Relaxed surfaces of Mg5HgSi (P4/mmm)

Miller indices refer to the conventional cell with roughly a = 4.5 Å, c = 7.1 Å. A slab's termination, or an adsorbate's site, needn't be the most stable one. Unless it was free, the lattice is the bulk crystal's, which may come from another functional.

A (112) slab (5 Hg, 25 Mg and 5 Si atoms), relaxed in r2SCAN:
35
Lattice="6.3906 0 0 0 9.5811 0 0 0 24.0838" pbc="T T F"
Mg 0 5.294 6.861
Mg 1.617 2.728 7.028
Mg 4.774 2.728 7.028
Si 3.195 0.529 7.323
Hg 3.195 5.214 7.375
Mg 1.652 7.832 7.365
Mg 4.738 7.832 7.365
Mg 1.613 0.59 9.501
Mg 4.778 0.59 9.501
Mg 3.195 3.126 9.588
Hg 0 3.159 9.646
Mg 1.572 5.721 9.745
Mg 4.819 5.721 9.745
Si 0 7.979 9.701
Mg 1.61 8.083 11.918
Mg 4.78 8.083 11.918
Mg 0 1.056 12.042
Hg 3.195 1.056 12.042
Si 3.195 5.846 12.042
Mg 1.61 3.61 12.166
Mg 4.78 3.61 12.166
Mg 1.572 5.972 14.339
Mg 4.819 5.972 14.339
Si 0 3.714 14.383
Hg 0 8.534 14.438
Mg 3.195 8.567 14.495
Mg 1.613 1.522 14.582
Mg 4.778 1.522 14.582
Mg 1.652 3.861 16.719
Mg 4.738 3.861 16.719
Hg 3.195 6.479 16.709
Si 3.195 1.583 16.761
Mg 1.617 8.965 17.056
Mg 4.774 8.965 17.056
Mg 0 6.399 17.222

A (101) slab (8 Hg, 40 Mg and 8 Si atoms), relaxed in r2SCAN:
56
Lattice="8.4485 0 0 0 9.0377 0 0 0 29.5926" pbc="T T F"
Mg 8.312 0 7.327
Mg 5.465 0 8.053
Mg 5.87 4.519 8.205
Mg 1.617 2.307 8.329
Mg 1.617 6.731 8.329
Si 2.968 0 9.036
Si 3.047 4.519 8.989
Hg 7.221 2.149 9.077
Hg 7.221 6.889 9.077
Mg 4.349 2.264 9.872
Mg 4.349 6.774 9.872
Mg 0.3 4.519 9.953
Mg 0.53 0 10.212
Mg 6.062 0 10.949
Mg 5.934 4.519 11.157
Mg 3.022 4.519 11.722
Mg 3.207 0 11.853
Mg 7.697 2.26 12.045
Mg 7.697 6.778 12.045
Si 0.584 0 12.898
Hg 4.813 2.29 12.891
Si 0.569 4.519 12.862
Hg 4.813 6.748 12.891
Mg 1.952 2.261 13.738
Mg 1.952 6.777 13.738
Mg 6.429 0 13.928
Mg 6.552 4.519 14.009
Mg 3.657 4.519 14.709
Mg 3.572 0 14.884
Mg 0.677 0 15.583
Mg 0.8 4.519 15.665
Mg 5.277 2.258 15.854
Mg 5.277 6.779 15.854
Si 6.66 0 16.731
Hg 2.416 2.229 16.702
Si 6.645 4.519 16.695
Hg 2.416 6.808 16.702
Mg 7.98 2.259 17.547
Mg 7.98 6.779 17.547
Mg 4.022 4.519 17.74
Mg 4.207 0 17.87
Mg 1.295 0 18.436
Mg 1.167 4.519 18.644
Mg 6.699 4.519 19.381
Mg 6.929 0 19.64
Mg 2.88 2.255 19.721
Mg 2.88 6.783 19.721
Hg 0.008 2.37 20.516
Hg 0.008 6.668 20.516
Si 4.182 0 20.604
Si 4.261 4.519 20.557
Mg 5.612 2.212 21.263
Mg 5.612 6.825 21.263
Mg 1.359 0 21.387
Mg 1.763 4.519 21.54
Mg 7.366 4.519 22.265

A (100) slab (8 Hg, 40 Mg and 8 Si atoms), relaxed in r2SCAN:
56
Lattice="4.5189 0 0 0 14.2769 0 0 0 32.3955" pbc="T T F"
Mg 0 5.42 7.375
Mg 0 8.857 7.375
Hg 2.259 7.138 7.699
Mg 0 0 8.518
Si 0 3.327 9.318
Si 0 10.95 9.318
Mg 2.259 4.891 9.449
Mg 2.259 9.386 9.449
Mg 2.259 1.727 9.507
Mg 2.259 12.55 9.507
Mg 0 7.138 9.808
Mg 0 1.756 11.608
Mg 0 12.52 11.608
Mg 0 4.865 11.655
Hg 2.259 7.138 11.712
Mg 0 9.412 11.655
Hg 2.259 0 11.905
Mg 0 7.138 13.699
Mg 0 0 14.008
Mg 2.259 1.987 13.962
Si 0 3.51 13.968
Mg 2.259 5.141 13.952
Mg 2.259 9.136 13.952
Si 0 10.766 13.968
Mg 2.259 12.29 13.962
Mg 0 5.196 16.13
Mg 0 9.081 16.13
Hg 2.259 0 16.245
Hg 2.259 7.138 16.151
Mg 0 1.942 16.265
Mg 0 12.335 16.265
Mg 2.259 1.997 18.444
Si 0 3.628 18.427
Mg 2.259 5.152 18.433
Mg 0 7.138 18.388
Mg 2.259 9.125 18.433
Si 0 10.649 18.427
Mg 2.259 12.28 18.444
Mg 0 0 18.697
Hg 2.259 7.138 20.49
Hg 2.259 0 20.684
Mg 0 2.274 20.74
Mg 0 12.003 20.74
Mg 0 5.382 20.788
Mg 0 8.895 20.788
Mg 0 0 22.587
Mg 2.259 2.248 22.946
Mg 2.259 5.411 22.888
Mg 2.259 8.865 22.888
Mg 2.259 12.029 22.946
Si 0 3.812 23.077
Si 0 10.465 23.077
Mg 0 7.138 23.877
Hg 2.259 0 24.696
Mg 0 1.718 25.021
Mg 0 12.559 25.021

A (113) slab (12 Hg, 60 Mg and 12 Si atoms), relaxed in r2SCAN:
84
Lattice="6.3906 0 0 0 23.9038 0 0 0 25.7707" pbc="T T F"
Mg 0 23.694 7.156
Hg 3.195 0.258 7.44
Mg 1.617 2.534 7.714
Mg 4.774 2.534 7.714
Mg 1.468 14.529 7.975
Mg 4.923 14.529 7.975
Si 3.195 4.723 8.101
Mg 1.616 6.903 8.276
Mg 4.774 6.903 8.276
Si 0 16.757 8.319
Mg 3.195 21.483 8.263
Mg 1.621 18.932 8.369
Mg 4.769 18.932 8.369
Mg 0 9.356 8.646
Hg 3.195 9.266 9.125
Hg 0 21.345 9.059
Mg 1.583 11.786 9.584
Mg 4.807 11.786 9.584
Mg 1.59 23.786 9.792
Mg 4.8 23.786 9.792
Si 0 2.128 10.015
Si 3.195 14.036 9.976
Mg 1.625 4.337 10.25
Mg 4.766 4.337 10.25
Mg 1.609 16.343 10.439
Mg 4.782 16.343 10.439
Mg 3.195 6.806 10.912
Mg 0 18.827 10.903
Hg 0 6.794 10.968
Hg 3.195 18.758 11.005
Mg 1.656 21.25 11.522
Mg 4.734 21.25 11.522
Mg 1.56 9.3 11.56
Mg 4.831 9.3 11.56
Si 0 11.521 11.978
Si 3.195 23.511 12.04
Mg 1.587 13.698 12.218
Mg 4.804 13.698 12.218
Mg 1.606 1.839 12.271
Mg 4.784 1.839 12.271
Mg 0 4.345 12.767
Hg 3.195 4.339 12.825
Hg 0 16.14 12.945
Mg 3.195 16.134 13.003
Mg 1.589 18.64 13.499
Mg 4.802 18.64 13.499
Mg 1.608 6.781 13.553
Mg 4.782 6.781 13.553
Si 0 20.871 13.731
Si 3.195 8.958 13.793
Mg 1.635 11.179 14.211
Mg 4.755 11.179 14.211
Mg 1.539 23.133 14.249
Mg 4.852 23.133 14.249
Hg 0 1.721 14.765
Hg 3.195 13.685 14.803
Mg 3.195 1.652 14.868
Mg 0 13.673 14.858
Mg 1.586 4.136 15.332
Mg 4.804 4.136 15.332
Mg 1.57 16.142 15.521
Mg 4.82 16.142 15.521
Si 0 6.443 15.795
Si 3.195 18.351 15.756
Mg 1.605 20.597 15.978
Mg 4.786 20.597 15.978
Mg 1.612 8.693 16.187
Mg 4.779 8.693 16.187
Hg 0 11.213 16.646
Hg 3.195 23.038 16.712
Mg 3.195 11.123 17.125
Mg 1.574 1.547 17.402
Mg 4.817 1.547 17.402
Si 3.195 3.722 17.452
Mg 1.579 13.576 17.495
Mg 4.811 13.576 17.495
Mg 0 22.9 17.508
Si 0 15.756 17.67
Mg 1.727 5.95 17.796
Mg 4.663 5.95 17.796
Mg 1.579 17.945 18.057
Mg 4.812 17.945 18.057
Hg 0 20.221 18.331
Mg 3.195 20.689 18.615
